Relaxed structures: Sr2Co2In

In Sr2Co2In, the spins of the Co atoms were started parallel, alternating in sign from one plane of Co to the next, or absent. Indices refer to the conventional cell of the ordered crystal (Immm). The atoms, the lattice and the sizes of the moments relaxed in each state.

Sr2Co2In (Immm), spins ferromagnetic, relaxed in r2SCAN:
{"group": "Immm", "cell": {"a": 4.406, "b": 5.731, "c": 10.025}, "sites": [["Co", "4g", 0, 0.2974, 0], ["In", "2b", 0, 0.5, 0.5], ["Sr", "4i", 0, 0, 0.2969]]}

Sr2Co2In (Immm), spins ferromagnetic, relaxed in PBEsol:
{"group": "Immm", "cell": {"a": 4.343, "b": 5.408, "c": 9.627}, "sites": [["Co", "4g", 0, 0.288, 0], ["In", "2b", 0, 0.5, 0.5], ["Sr", "4i", 0, 0, 0.3011]]}

Sr2Co2In (Immm), spins ferromagnetic, relaxed in r2SCAN+rVV10:
{"group": "Immm", "cell": {"a": 4.393, "b": 5.684, "c": 9.944}, "sites": [["Co", "4g", 0, 0.2965, 0], ["In", "2b", 0, 0.5, 0.5], ["Sr", "4i", 0, 0, 0.2961]]}

Sr2Co2In (Immm), spins ferromagnetic, relaxed in HSE06:
{"group": "Immm", "cell": {"a": 4.502, "b": 5.794, "c": 10.243}, "sites": [["Co", "4g", 0, 0.2965, 0], ["In", "2b", 0, 0.5, 0.5], ["Sr", "4i", 0, 0, 0.2993]]}

Sr2Co2In (Immm), spins alternating (001) planes, relaxed in r2SCAN:
{"group": "Immm", "cell": {"a": 4.405, "b": 5.717, "c": 10.045}, "sites": [["Co", "4g", 0, 0.2978, 0], ["In", "2b", 0, 0.5, 0.5], ["Sr", "4i", 0, 0, 0.2985]]}

Sr2Co2In (Immm), spins alternating (001) planes, relaxed in PBEsol:
{"group": "Immm", "cell": {"a": 4.319, "b": 5.439, "c": 9.642}, "sites": [["Co", "4g", 0, 0.2896, 0], ["In", "2b", 0, 0.5, 0.5], ["Sr", "4i", 0, 0, 0.3013]]}

Sr2Co2In (Immm), spins alternating (001) planes, relaxed in r2SCAN+rVV10:
{"group": "Immm", "cell": {"a": 4.39, "b": 5.673, "c": 9.96}, "sites": [["Co", "4g", 0, 0.2968, 0], ["In", "2b", 0, 0.5, 0.5], ["Sr", "4i", 0, 0, 0.2977]]}

Sr2Co2In (Immm), no spin, relaxed in r2SCAN:
{"group": "Immm", "cell": {"a": 4.29, "b": 5.552, "c": 9.76}, "sites": [["Co", "4g", 0, 0.2979, 0], ["In", "2b", 0, 0.5, 0.5], ["Sr", "4i", 0, 0, 0.3018]]}

Sr2Co2In (Immm), no spin, relaxed in PBEsol:
{"group": "Immm", "cell": {"a": 4.226, "b": 5.545, "c": 9.524}, "sites": [["Co", "4g", 0, 0.2956, 0], ["In", "2b", 0, 0.5, 0.5], ["Sr", "4i", 0, 0, 0.2999]]}

Sr2Co2In (Immm), no spin, relaxed in r2SCAN+rVV10:
{"group": "Immm", "cell": {"a": 4.276, "b": 5.52, "c": 9.673}, "sites": [["Co", "4g", 0, 0.2971, 0], ["In", "2b", 0, 0.5, 0.5], ["Sr", "4i", 0, 0, 0.3006]]}

Sr2Co2In (Immm), no spin, relaxed in HSE06:
{"group": "Immm", "cell": {"a": 4.401, "b": 5.559, "c": 9.459}, "sites": [["Co", "4g", 0, 0.3007, 0], ["In", "2b", 0, 0.5, 0.5], ["Sr", "4i", 0, 0, 0.2965]]}
